Relaxed structures from a DFT study of an O vacancy holding one H in amorphous In-Ga oxide (In:Ga = 3:1)

They can include metastable forms and reference structures, such as a clean host or a free molecule. Learned potentials proposed many of the starting structures, and made any amorphous part.

A periodic cell (Ga18HIn54O107, charge +1), relaxed in r2SCAN:
180
Lattice="13.3577 0 0 0 13.3577 0 0 0 13.3577" pbc="T T T"
O 2.151 13.349 0.033
O 8.83 2.164 0.067
In 8.279 6.72 0.069
Ga 11.662 10.386 0.099
In 0.97 8.737 0.238
In 13.34 4.712 0.33
O 11.621 5.921 0.539
O 11.72 8.553 0.465
O 8.239 8.745 0.481
O 0.1 10.583 0.488
O 2.748 10.086 0.667
O 11.801 3.124 0.831
O 6.336 6.188 0.761
Ga 11.427 13.291 0.827
O 3.562 2.479 0.898
In 10.113 4.418 1.01
O 10.629 11.603 0.978
Ga 4.338 9.264 1.226
O 13.159 0.16 1.318
In 1.364 1.69 1.374
O 6.587 3.061 1.501
In 1.324 11.964 1.461
In 6.504 11.981 1.597
In 2.738 6.165 1.719
O 4.859 13.198 1.718
O 1.192 7.632 1.939
In 8.275 1.903 2.031
O 1.329 4.698 1.988
O 9.373 6.246 1.983
Ga 4.864 3.1 2.066
O 10.383 0.642 2.223
In 11.381 7.18 2.247
O 4.092 7.697 2.164
Ga 8.349 9.09 2.221
O 5.499 10.257 2.176
O 7.726 0.045 2.604
O 4.31 4.849 2.622
O 9.544 3.373 2.768
In 5.758 6.519 2.77
O 8.014 10.797 2.777
O 2.17 0.277 2.858
In 11.494 2.313 2.876
In 9.653 12.131 2.977
O 0.194 2.368 3.154
O 9.835 8.537 3.175
O 7.119 8.107 3.347
O 0.842 10.924 3.299
O 12.059 5.335 3.449
In 0.896 8.865 3.507
In 4.158 0.303 3.631
O 4.622 2.333 3.719
In 0.581 4.337 3.931
O 11.126 11.004 3.851
O 12.387 8.034 3.965
In 8.728 6.855 4.077
In 6.303 10.211 4.132
O 7.633 5.174 4.439
Ga 12.814 11.456 4.407
O 5.763 12.45 4.417
Ga 7.266 0.164 4.462
O 12.766 13.248 4.499
In 1.22 0.963 4.646
In 3.703 4.271 4.598
O 7.497 2.003 4.667
O 4.97 6.475 4.804
O 4.349 9.931 4.773
O 10.782 2.339 4.86
O 8.751 12.588 4.947
O 2.068 2.965 4.951
In 9.057 3.6 4.962
O 2.081 5.696 4.995
In 10.882 9.252 4.976
O 1.927 8.571 5.169
In 11.993 6.193 5.359
O 10.221 7.292 5.571
In 3.893 8.052 5.615
O 3.1 13.294 5.561
O 7.509 10.122 5.824
O 12.767 10.284 5.897
In 11.599 0.814 5.968
Ga 6.365 2.662 6.027
O 13.127 4.466 6.027
O 5.021 3.903 6.098
In 3.893 11.338 6.141
O 10.312 4.814 6.317
In 6.242 5.626 6.324
Ga 8.878 11.437 6.389
O 0.328 1.355 6.56
O 7.661 7.13 6.582
O 5.792 1.1 6.734
Ga 1.58 6.293 6.711
O 10.061 10.047 6.719
O 7.616 3.853 6.802
O 13.241 7.191 6.939
In 0.953 9.184 6.92
O 10.556 12.635 6.904
In 1.371 3.159 6.957
O 5.244 8.795 7.148
Ga 7.092 8.848 7.097
O 2.281 10.74 7.344
In 9.389 6.335 7.447
In 3.798 0.753 7.464
In 11.683 3.792 7.513
O 2.61 7.71 7.455
O 5.028 12.222 7.623
O 11.083 1.847 7.749
In 11.618 10.998 7.832
Ga 6.726 0.107 8.031
O 3.081 2.556 7.995
O 1.898 4.989 7.956
O 4.966 6.058 8.005
O 7.983 12.056 7.959
O 13.255 12.358 8.118
O 8.088 1.413 8.254
In 9.736 0.269 8.611
O 0.016 3.041 8.635
In 3.889 4.417 8.716
O 10.275 7.682 8.714
O 13.056 9.547 8.743
Ga 1.518 11.731 8.687
In 12.992 0.979 8.813
In 4.311 7.945 8.832
O 7.797 9.024 8.758
In 7.763 3.403 8.927
In 12.303 7.474 9.008
O 5.654 3.357 9.107
O 11.927 5.332 9.05
O 2.788 13.047 9.075
O 8.97 5.105 9.221
O 10.113 11.384 9.428
Ga 8.363 10.633 9.535
In 4.745 11.704 9.633
O 5.886 0.258 9.722
O 3.985 9.791 9.83
O 11.369 0.269 9.859
In 0.529 4.601 9.853
H 0.848 6.63 9.862
In 8.903 7.793 10.305
O 6.701 11.089 10.403
O 1.233 11.312 10.494
O 2.518 4.562 10.595
In 5.464 2.127 10.722
In 10.515 4.815 10.741
O 4.059 7.009 10.681
Ga 13.323 9.939 10.719
O 0.478 1.185 10.752
O 7.754 2.601 10.932
O 10.611 2.773 10.997
O 12.406 8.305 10.964
Ga 10.813 12.366 11.043
O 8.828 9.68 11.146
O 9.02 13.296 11.064
In 2.107 0.013 11.187
In 2.115 6.708 11.36
O 3.529 1.703 11.489
In 7.036 12.848 11.53
O 12.646 4.377 11.573
O 10.274 6.716 11.613
O 7.193 7.324 11.599
O 1.637 8.887 11.602
O 3.935 12.128 11.624
Ga 9.347 1.672 11.727
O 11.86 10.946 11.664
In 3.368 10.08 11.825
In 12.474 2.201 11.999
O 5.296 4.112 12.048
In 7.029 9.572 12.236
In 5.272 6.377 12.276
In 3.11 3.609 12.428
Ga 11.899 7.241 12.445
O 11.169 0.508 12.475
O 6.094 1.077 12.511
O 0.461 6.689 12.748
O 8.781 4.8 12.802
O 5.005 8.989 12.821
In 7.141 3.443 12.856
O 1.056 2.944 13.074
O 3.217 5.798 13.059
O 7.082 11.509 13.095
In 4.2 0.537 13.265

A periodic cell (Ga18HIn54O107, charge +1), relaxed in HSE06:
180
Lattice="13.3577 0 0 0 13.3577 0 0 0 13.3577" pbc="T T T"
O 2.178 13.339 0.012
O 8.824 2.205 0.069
Ga 11.653 10.365 0.078
In 8.218 6.728 0.168
In 1.013 8.741 0.188
In 13.333 4.693 0.329
O 0.111 10.57 0.331
O 11.694 8.543 0.453
O 8.234 8.746 0.524
O 11.626 5.917 0.561
O 2.751 10.181 0.718
O 11.792 3.138 0.842
O 6.28 6.203 0.786
Ga 11.468 13.263 0.834
O 3.572 2.48 0.894
In 10.12 4.433 1.016
O 10.658 11.588 0.981
Ga 4.325 9.327 1.245
O 13.204 0.087 1.32
In 1.349 1.634 1.373
In 1.36 11.894 1.391
O 6.576 3.066 1.501
In 6.511 11.985 1.604
In 2.72 6.171 1.692
O 4.871 13.193 1.712
O 1.201 7.662 1.897
In 8.27 1.926 2.013
O 1.305 4.733 1.994
O 9.383 6.247 2.012
Ga 4.854 3.13 2.064
O 4.046 7.731 2.128
O 10.425 0.625 2.216
In 11.379 7.183 2.244
O 5.499 10.279 2.225
Ga 8.332 9.107 2.262
O 7.747 0.07 2.577
O 4.29 4.873 2.637
O 9.542 3.367 2.76
In 5.689 6.594 2.774
O 8.009 10.818 2.79
O 2.183 0.275 2.858
In 11.483 2.32 2.865
In 9.66 12.136 2.963
O 0.181 2.362 3.139
O 9.827 8.537 3.185
O 0.799 10.879 3.22
O 7.122 8.091 3.352
O 12.07 5.345 3.474
In 0.902 8.837 3.494
In 4.16 0.313 3.616
O 4.597 2.337 3.696
O 11.115 11.004 3.834
In 0.574 4.332 3.924
O 12.386 8.036 3.946
In 8.735 6.849 4.071
In 6.274 10.283 4.17
Ga 7.287 0.186 4.43
Ga 12.811 11.442 4.352
O 5.779 12.497 4.388
O 7.701 5.166 4.501
O 12.799 13.225 4.514
In 1.227 0.965 4.628
In 3.684 4.254 4.59
O 7.504 2.008 4.701
O 10.782 2.333 4.845
O 4.986 6.53 4.805
O 4.344 9.962 4.836
O 2.047 2.969 4.939
O 8.743 12.578 4.916
In 9.073 3.595 4.98
O 2.085 5.682 5.007
In 10.88 9.253 4.954
O 1.93 8.592 5.16
In 11.993 6.195 5.366
O 10.229 7.292 5.569
In 3.89 8.069 5.643
O 3.094 13.3 5.558
O 7.477 10.114 5.833
In 11.635 0.829 5.947
O 12.757 10.285 5.859
O 5.048 3.918 6.035
O 13.136 4.473 6.028
Ga 6.371 2.665 6.052
In 3.784 11.346 6.166
O 10.326 4.813 6.338
In 6.243 5.633 6.307
Ga 8.827 11.441 6.362
O 0.342 1.355 6.545
O 7.662 7.116 6.624
Ga 1.587 6.281 6.719
O 10.04 10.078 6.667
O 5.78 1.122 6.785
O 7.604 3.853 6.836
O 13.248 7.188 6.949
In 0.906 9.165 6.893
O 10.555 12.67 6.861
In 1.378 3.149 6.951
Ga 7.091 8.834 7.114
O 5.253 8.749 7.17
In 9.394 6.329 7.446
O 2.604 7.71 7.447
O 2.195 10.724 7.358
In 3.782 0.736 7.48
In 11.716 3.795 7.5
O 4.943 12.223 7.623
O 11.111 1.86 7.719
In 11.574 11.028 7.762
O 7.96 12.111 7.904
O 3.104 2.559 7.952
O 1.904 4.973 7.956
O 4.945 6.025 7.973
Ga 6.743 0.162 8.057
O 13.2 12.361 8.167
O 8.103 1.449 8.323
In 9.742 0.28 8.55
O 0.034 3.032 8.636
In 3.891 4.405 8.723
O 10.272 7.652 8.737
O 12.913 9.567 8.692
Ga 1.465 11.717 8.711
In 12.973 0.985 8.825
In 4.315 7.901 8.835
O 7.826 9.024 8.758
In 7.745 3.442 8.947
O 11.962 5.331 9.032
In 12.293 7.476 9.037
O 5.647 3.365 9.15
O 2.708 13.05 9.074
O 8.985 5.107 9.231
O 10.069 11.447 9.406
Ga 8.386 10.607 9.559
In 4.786 11.668 9.614
O 5.88 0.249 9.727
In 0.556 4.598 9.841
O 4.061 9.754 9.821
O 11.313 0.338 9.856
H 0.865 6.596 9.883
In 8.906 7.747 10.334
O 6.739 11.1 10.402
O 1.174 11.201 10.488
O 2.532 4.517 10.596
O 4.133 6.898 10.65
Ga 13.077 10.074 10.616
In 5.478 2.117 10.741
In 10.584 4.81 10.688
O 0.465 1.136 10.759
O 7.731 2.649 10.954
O 10.601 2.799 11.041
O 12.53 8.344 10.984
Ga 10.758 12.465 11.065
O 9.001 13.335 11.149
In 2.134 0.024 11.175
O 8.832 9.635 11.155
In 2.177 6.643 11.38
O 3.542 1.699 11.494
O 10.393 6.693 11.533
In 7.032 12.832 11.546
O 12.684 4.325 11.55
O 7.219 7.301 11.644
O 11.719 10.972 11.634
O 3.918 12.106 11.56
Ga 9.291 1.734 11.714
O 1.942 8.693 11.736
In 3.444 10.065 11.812
In 12.477 2.189 11.989
O 5.31 4.09 12.071
In 5.299 6.301 12.257
In 7.062 9.566 12.273
In 3.097 3.58 12.438
O 11.228 0.5 12.492
O 6.086 1.048 12.504
Ga 11.947 7.23 12.451
O 0.452 6.642 12.73
In 7.148 3.484 12.88
O 8.753 4.854 12.869
O 5.047 9.079 12.865
O 1.05 2.915 13.105
O 3.232 5.732 13.066
O 7.092 11.505 13.111
In 4.204 0.559 13.285

A periodic cell (Ga18HIn54O107, charge -1), relaxed in r2SCAN:
180
Lattice="13.3577 0 0 0 13.3577 0 0 0 13.3577" pbc="T T T"
In 1.022 8.817 0.028
Ga 11.677 10.263 0.015
O 2.193 13.301 0.011
O 8.808 2.47 0.095
In 13.284 4.665 0.127
In 8.334 6.787 0.186
O 11.586 5.905 0.493
O 11.342 8.502 0.614
O 8.191 8.774 0.582
O 0.067 10.558 0.59
O 2.844 10.166 0.666
O 6.476 5.935 0.761
Ga 11.519 13.194 0.808
O 11.764 3.148 0.853
O 10.661 11.542 0.934
O 3.548 2.434 1.04
In 10.098 4.412 1.006
In 1.327 1.628 1.32
Ga 4.351 9.194 1.26
O 13.223 0.04 1.37
O 6.507 3.032 1.537
In 1.405 11.873 1.489
O 1.338 4.522 1.635
In 6.532 11.891 1.572
O 4.886 13.112 1.699
O 1.243 7.741 1.757
In 2.665 6.137 1.868
In 8.209 1.903 1.996
O 9.373 6.229 2.042
O 4.21 7.596 2.134
O 10.418 0.583 2.154
O 5.47 10.235 2.218
Ga 4.831 3.057 2.271
In 11.39 7.167 2.28
Ga 8.366 9.056 2.333
O 7.77 13.349 2.465
O 2.231 0.253 2.828
In 11.445 2.275 2.815
O 9.482 3.36 2.788
O 4.353 4.786 2.768
In 5.849 6.38 2.833
O 8.032 10.778 2.794
In 9.752 12.038 2.888
O 0.155 2.291 3.093
O 9.828 8.492 3.319
O 12.085 5.426 3.405
O 7.113 8.09 3.401
O 1.013 10.799 3.372
In 1.13 8.696 3.518
In 4.196 0.162 3.621
In 0.559 4.318 3.604
O 11.227 10.94 3.836
O 4.933 2.102 3.878
O 1.885 5.984 3.93
O 12.514 8.103 3.974
O 7.399 5.293 4.209
In 8.771 6.845 4.22
In 6.239 10.145 4.159
Ga 7.348 0.061 4.318
Ga 12.934 11.332 4.4
O 5.838 12.379 4.378
O 7.551 1.902 4.533
O 12.909 13.128 4.504
In 1.272 1.003 4.568
O 2.089 3.107 4.744
O 10.805 2.262 4.806
In 3.424 4.835 4.759
O 8.866 12.569 4.817
O 4.852 6.564 4.877
O 4.291 9.886 4.853
In 9.005 3.455 4.961
In 10.935 9.242 5.039
In 12.417 6.378 5.298
O 1.907 8.55 5.356
Ga 6.058 2.592 5.512
O 3.077 13.264 5.527
O 10.475 7.188 5.6
O 7.481 10.158 5.821
In 11.69 0.747 5.868
O 4.914 3.98 5.945
O 13.105 4.487 5.889
In 3.829 8.051 5.873
O 12.749 10.267 5.995
In 6.358 5.643 6.146
In 3.762 11.305 6.173
O 10.067 4.652 6.304
Ga 8.846 11.499 6.322
O 7.838 7.169 6.404
O 0.39 1.412 6.459
O 7.437 3.778 6.557
O 5.709 1.232 6.7
O 9.988 10.082 6.703
In 1.361 3.287 6.761
O 2.539 5.144 6.819
O 10.581 12.647 6.839
Ga 7.155 8.83 7.052
In 0.885 9.153 7.069
O 13.271 7.234 7.183
O 5.304 8.788 7.208
In 11.666 3.788 7.321
In 3.749 0.754 7.441
In 9.573 6.329 7.422
O 2.197 10.726 7.447
O 11.16 1.823 7.625
O 4.921 12.259 7.568
O 7.967 12.379 7.727
In 11.543 11.045 7.832
O 2.995 2.581 7.89
O 5.256 6.096 7.926
Ga 1.517 6.29 7.912
O 2.622 7.808 7.855
Ga 6.76 0.404 7.987
In 4.188 4.311 8.018
O 13.221 12.406 8.142
O 8.149 1.633 8.349
In 9.729 0.337 8.493
O 0.059 3.149 8.48
O 10.177 7.876 8.633
In 12.997 1.068 8.713
Ga 1.476 11.798 8.747
In 7.663 3.607 8.797
O 11.539 5.292 8.831
O 7.719 8.999 8.767
O 12.775 9.669 8.941
In 4.521 7.923 8.965
O 5.631 3.312 9.054
O 2.76 13.096 9.091
In 12.077 7.481 9.187
O 8.73 5.399 9.265
O 9.976 11.529 9.408
Ga 8.441 10.521 9.611
In 4.839 11.749 9.569
O 5.892 0.357 9.67
O 11.321 0.401 9.805
In 0.462 4.709 9.786
O 4.263 9.798 9.899
H 0.064 7.203 10.217
In 8.767 7.601 10.216
O 6.822 11.146 10.338
O 0.484 1.17 10.63
O 1.225 11.336 10.556
In 10.466 4.841 10.71
O 4.22 6.809 10.655
Ga 13.027 10.337 10.716
In 5.477 2.254 10.803
O 10.496 2.805 10.943
O 2.212 4.604 10.936
O 7.626 2.912 10.967
O 8.868 9.499 11.135
Ga 10.702 12.683 11.121
In 2.146 0.082 11.194
O 8.949 0.147 11.198
O 10.666 6.879 11.225
O 12.553 4.321 11.426
In 2.28 6.609 11.501
In 6.995 12.861 11.506
O 3.543 1.753 11.563
O 4.034 12.163 11.569
Ga 9.087 1.942 11.687
O 7.222 7.299 11.685
O 2.13 8.658 11.665
O 11.683 11.249 11.682
In 12.441 2.167 11.85
O 12.686 8.979 11.902
In 3.562 10.109 11.854
O 5.237 4.106 12.099
In 7.093 9.531 12.255
In 5.288 6.409 12.381
O 11.248 0.573 12.528
O 6.123 1.072 12.514
In 3.062 3.619 12.586
O 0.412 6.644 12.646
Ga 11.925 7.316 12.551
O 8.935 5.004 12.671
O 5.106 8.904 12.88
O 0.944 2.766 12.974
In 7.095 3.79 12.999
O 7.065 11.47 13.042
O 3.338 5.816 13.218
In 4.234 0.561 13.299

A periodic cell (Ga18HIn54O107, charge -1), relaxed in HSE06:
180
Lattice="13.3577 0 0 0 13.3577 0 0 0 13.3577" pbc="T T T"
In 1.006 8.819 0.009
O 8.777 2.43 0.128
In 13.271 4.675 0.133
In 8.293 6.765 0.232
O 11.579 5.902 0.507
O 0.084 10.576 0.518
O 11.386 8.496 0.626
O 8.216 8.753 0.596
O 2.855 10.191 0.649
O 6.423 5.993 0.793
Ga 11.565 13.162 0.823
O 11.747 3.166 0.894
O 10.688 11.526 0.927
O 3.544 2.453 1.042
In 10.095 4.417 1.059
In 1.333 1.592 1.316
Ga 4.355 9.229 1.264
O 13.271 0.001 1.375
O 6.478 3.061 1.536
In 1.435 11.84 1.457
O 1.327 4.573 1.62
In 6.543 11.912 1.56
O 1.266 7.774 1.741
O 4.915 13.146 1.689
In 2.663 6.163 1.865
In 8.155 1.948 2.032
O 9.378 6.226 2.078
O 4.19 7.636 2.144
O 10.49 0.541 2.175
O 5.459 10.281 2.232
Ga 4.809 3.098 2.282
In 11.379 7.163 2.282
Ga 8.358 9.078 2.343
O 7.788 0.018 2.445
O 2.261 0.263 2.825
In 11.448 2.253 2.822
O 9.474 3.34 2.841
O 4.32 4.815 2.782
O 8.041 10.807 2.761
In 5.811 6.429 2.852
In 9.776 12.03 2.875
O 0.163 2.293 3.074
O 9.814 8.493 3.324
O 1 10.766 3.328
O 12.095 5.417 3.404
O 7.096 8.148 3.408
In 1.116 8.67 3.519
In 4.218 0.181 3.608
In 0.568 4.324 3.572
O 11.238 10.923 3.818
O 4.948 2.115 3.867
O 1.861 6.002 3.921
O 12.505 8.077 3.974
O 7.293 5.396 4.17
In 8.739 6.856 4.204
In 6.232 10.18 4.166
Ga 7.373 0.049 4.295
Ga 12.942 11.318 4.37
O 5.851 12.401 4.357
In 1.286 1.018 4.544
O 7.558 1.883 4.549
O 12.956 13.105 4.523
O 2.076 3.145 4.727
O 10.837 2.205 4.814
In 3.398 4.874 4.768
O 8.873 12.537 4.786
O 4.797 6.591 4.901
O 4.31 9.923 4.905
In 9.064 3.351 5.037
In 10.935 9.233 5.021
In 12.389 6.353 5.289
O 1.916 8.592 5.344
Ga 6.055 2.596 5.505
O 3.089 13.289 5.511
O 10.456 7.164 5.584
O 7.463 10.159 5.833
In 11.761 0.726 5.89
O 4.913 3.995 5.916
O 13.099 4.498 5.918
In 3.825 8.094 5.888
O 12.743 10.256 5.97
In 6.334 5.657 6.119
In 3.687 11.338 6.167
O 10.08 4.616 6.34
Ga 8.835 11.497 6.305
O 0.423 1.427 6.426
O 7.83 7.156 6.407
O 7.439 3.783 6.515
O 5.694 1.259 6.722
In 1.369 3.288 6.75
O 9.991 10.087 6.666
O 2.537 5.138 6.831
O 10.586 12.654 6.811
In 0.868 9.156 7.043
Ga 7.16 8.821 7.06
O 13.274 7.239 7.172
O 5.321 8.736 7.229
In 11.699 3.781 7.346
In 3.736 0.751 7.448
In 9.541 6.31 7.402
O 2.143 10.741 7.435
O 11.198 1.818 7.623
O 4.843 12.251 7.579
O 7.966 12.452 7.658
O 2.631 7.808 7.841
In 11.525 11.047 7.803
O 3.015 2.591 7.855
O 5.277 6.057 7.936
Ga 1.525 6.295 7.909
Ga 6.779 0.466 7.993
In 4.217 4.285 7.982
O 13.171 12.436 8.12
O 8.185 1.665 8.36
In 9.736 0.324 8.455
O 0.097 3.13 8.491
O 10.178 7.801 8.648
Ga 1.426 11.824 8.726
In 12.988 1.072 8.759
In 7.661 3.614 8.81
O 7.758 8.978 8.764
O 11.589 5.262 8.855
O 12.74 9.669 8.908
In 4.52 7.883 8.967
O 5.643 3.31 9.067
In 12.099 7.463 9.122
O 2.652 13.165 9.051
O 8.757 5.36 9.256
O 9.955 11.525 9.356
Ga 8.462 10.489 9.624
In 4.894 11.702 9.551
O 5.904 0.355 9.658
O 11.28 0.42 9.805
In 0.49 4.698 9.788
O 4.314 9.759 9.899
H 0.012 7.224 10.241
In 8.781 7.577 10.243
O 6.858 11.17 10.306
O 1.171 11.335 10.514
O 0.468 1.149 10.666
In 10.521 4.826 10.691
O 4.223 6.807 10.676
Ga 12.988 10.329 10.686
In 5.478 2.241 10.801
O 10.505 2.821 11.031
O 7.626 2.897 10.983
O 2.205 4.608 10.974
O 8.855 9.474 11.146
Ga 10.716 12.717 11.148
In 2.162 0.076 11.172
O 8.964 0.143 11.271
O 10.615 6.829 11.277
O 12.584 4.307 11.428
In 2.289 6.602 11.53
O 3.996 12.133 11.48
In 7.013 12.852 11.503
O 3.545 1.762 11.568
O 11.633 11.227 11.648
Ga 9.082 1.944 11.721
O 7.23 7.278 11.702
O 2.148 8.644 11.685
In 3.584 10.089 11.835
In 12.462 2.172 11.885
O 12.665 8.976 11.883
O 5.248 4.097 12.11
In 7.111 9.506 12.293
In 5.295 6.371 12.379
O 11.316 0.557 12.55
O 6.102 1.043 12.488
Ga 11.914 7.309 12.55
In 3.059 3.619 12.596
O 0.398 6.649 12.636
O 8.881 4.976 12.777
O 5.12 8.946 12.892
O 0.933 2.764 13.013
In 7.096 3.761 12.999
O 7.034 11.457 13.029
O 3.347 5.809 13.227
In 4.232 0.595 13.311
Ga 11.685 10.253 13.349
O 2.224 13.294 13.352

A periodic cell (Ga18HIn54O107, charge +1), relaxed in r2SCAN:
180
Lattice="13.3577 0 0 0 13.3577 0 0 0 13.3577" pbc="T T T"
O 2.136 13.325 0.036
O 8.844 2.137 0.071
In 8.278 6.696 0.082
Ga 11.653 10.358 0.127
In 1.002 8.73 0.228
In 13.345 4.697 0.335
O 11.61 8.532 0.469
O 8.227 8.721 0.487
O 11.615 5.882 0.6
O 2.762 10.022 0.616
O 0.069 10.53 0.6
O 11.802 3.098 0.834
O 6.341 6.143 0.765
Ga 11.41 13.279 0.822
O 3.568 2.444 0.899
In 10.106 4.389 1.038
O 10.611 11.592 0.963
Ga 4.361 9.235 1.208
O 13.136 0.165 1.331
In 1.369 1.685 1.374
O 6.596 3.04 1.507
In 1.287 11.978 1.487
In 6.515 11.964 1.583
In 2.747 6.152 1.71
O 4.856 13.162 1.712
O 1.213 7.628 1.939
In 8.277 1.875 2.037
O 1.329 4.693 1.982
O 9.355 6.234 2.005
Ga 4.869 3.078 2.064
O 4.12 7.668 2.141
O 10.37 0.623 2.224
Ga 8.346 9.07 2.223
O 5.502 10.246 2.161
In 11.349 7.168 2.288
O 7.711 0.026 2.619
O 4.312 4.829 2.614
O 9.548 3.342 2.778
In 5.774 6.484 2.774
O 8.017 10.781 2.774
O 2.16 0.275 2.86
In 11.506 2.277 2.883
In 9.648 12.116 2.991
O 0.203 2.367 3.154
O 9.819 8.532 3.206
O 0.871 10.934 3.337
O 7.106 8.103 3.353
O 12.055 5.331 3.451
In 0.898 8.867 3.497
In 4.155 0.292 3.615
O 4.626 2.317 3.717
In 0.586 4.34 3.929
O 11.144 11.005 3.853
O 12.386 8.041 3.968
In 8.703 6.87 4.129
In 6.308 10.195 4.119
O 7.621 5.165 4.43
Ga 12.828 11.462 4.427
O 5.748 12.434 4.434
Ga 7.25 0.156 4.478
O 12.779 13.254 4.519
In 3.711 4.267 4.596
In 1.231 0.98 4.658
O 7.511 1.998 4.662
O 4.963 6.461 4.801
O 4.35 9.927 4.754
O 10.798 2.332 4.868
O 2.068 2.982 4.95
In 9.068 3.594 4.952
O 2.088 5.702 4.98
In 10.89 9.258 4.989
O 8.74 12.577 4.952
O 1.918 8.553 5.167
In 11.992 6.191 5.351
O 10.233 7.296 5.596
In 3.894 8.055 5.597
O 3.112 13.306 5.55
O 7.511 10.121 5.82
O 12.772 10.29 5.92
In 11.614 0.819 5.992
Ga 6.393 2.664 6.027
O 13.131 4.489 6.03
O 5.038 3.892 6.091
In 3.946 11.359 6.114
O 10.311 4.806 6.314
In 6.236 5.624 6.324
Ga 8.879 11.436 6.399
O 7.666 7.134 6.534
O 0.326 1.408 6.563
O 5.836 1.085 6.71
Ga 1.596 6.319 6.689
O 10.072 10.056 6.729
O 7.635 3.863 6.807
O 13.246 7.227 6.911
In 0.986 9.22 6.923
O 10.541 12.649 6.911
In 1.376 3.199 6.966
O 5.239 8.784 7.134
Ga 7.083 8.845 7.083
O 2.304 10.785 7.306
In 3.84 0.78 7.428
In 9.366 6.31 7.439
In 11.697 3.799 7.516
O 2.609 7.737 7.457
O 5.066 12.219 7.618
O 11.102 1.854 7.78
In 11.625 11.037 7.834
O 3.103 2.575 7.939
Ga 6.745 0.093 8.034
O 1.912 5.036 7.953
O 4.987 6.054 8.022
O 8.001 12.041 7.978
O 13.266 12.418 8.022
O 8.103 1.41 8.254
In 9.745 0.271 8.635
Ga 1.547 11.845 8.592
O 0.031 3.099 8.666
In 3.917 4.393 8.707
O 10.215 7.702 8.699
In 13.004 1.023 8.819
In 12.231 7.486 8.848
In 4.309 7.941 8.831
O 7.757 8.999 8.756
O 13.036 9.567 8.787
In 7.772 3.4 8.932
O 11.896 5.365 9.038
O 2.839 13.106 9.036
O 5.675 3.313 9.089
O 8.935 5.147 9.255
Ga 8.37 10.595 9.538
O 10.125 11.344 9.451
In 4.75 11.706 9.627
O 5.911 0.242 9.727
O 11.415 0.197 9.833
O 3.959 9.797 9.806
In 0.545 4.691 9.864
In 8.824 7.719 10.284
O 6.707 11.065 10.409
O 1.218 11.482 10.4
O 2.63 4.431 10.539
In 5.48 2.11 10.726
O 4.076 7.061 10.719
Ga 0.025 10.092 10.685
O 0.486 1.215 10.751
In 10.513 4.803 10.752
O 7.765 2.594 10.937
O 12.493 8.152 10.933
O 10.615 2.746 10.969
Ga 10.828 12.342 11.045
O 9.036 13.29 11.038
H 0.036 7.801 11.063
O 8.829 9.616 11.132
In 2.112 0.023 11.171
In 2.144 6.547 11.281
O 3.55 1.656 11.495
O 1.483 9.045 11.538
In 7.053 12.831 11.524
O 12.615 4.388 11.596
O 10.249 6.718 11.621
O 7.182 7.276 11.612
O 3.931 12.105 11.618
Ga 9.344 1.664 11.72
O 11.894 10.886 11.664
In 3.379 10.043 11.805
In 12.475 2.202 12
O 5.316 4.082 12.052
In 7.041 9.561 12.236
In 5.28 6.336 12.28
In 3.128 3.556 12.427
O 11.185 0.467 12.456
O 6.106 1.049 12.516
Ga 11.806 7.168 12.55
O 8.803 4.777 12.808
O 0.413 6.75 12.751
O 5.029 8.991 12.805
In 7.154 3.425 12.867
O 3.198 5.755 13.038
O 1.061 2.936 13.069
O 7.136 11.499 13.094
In 4.202 0.486 13.256
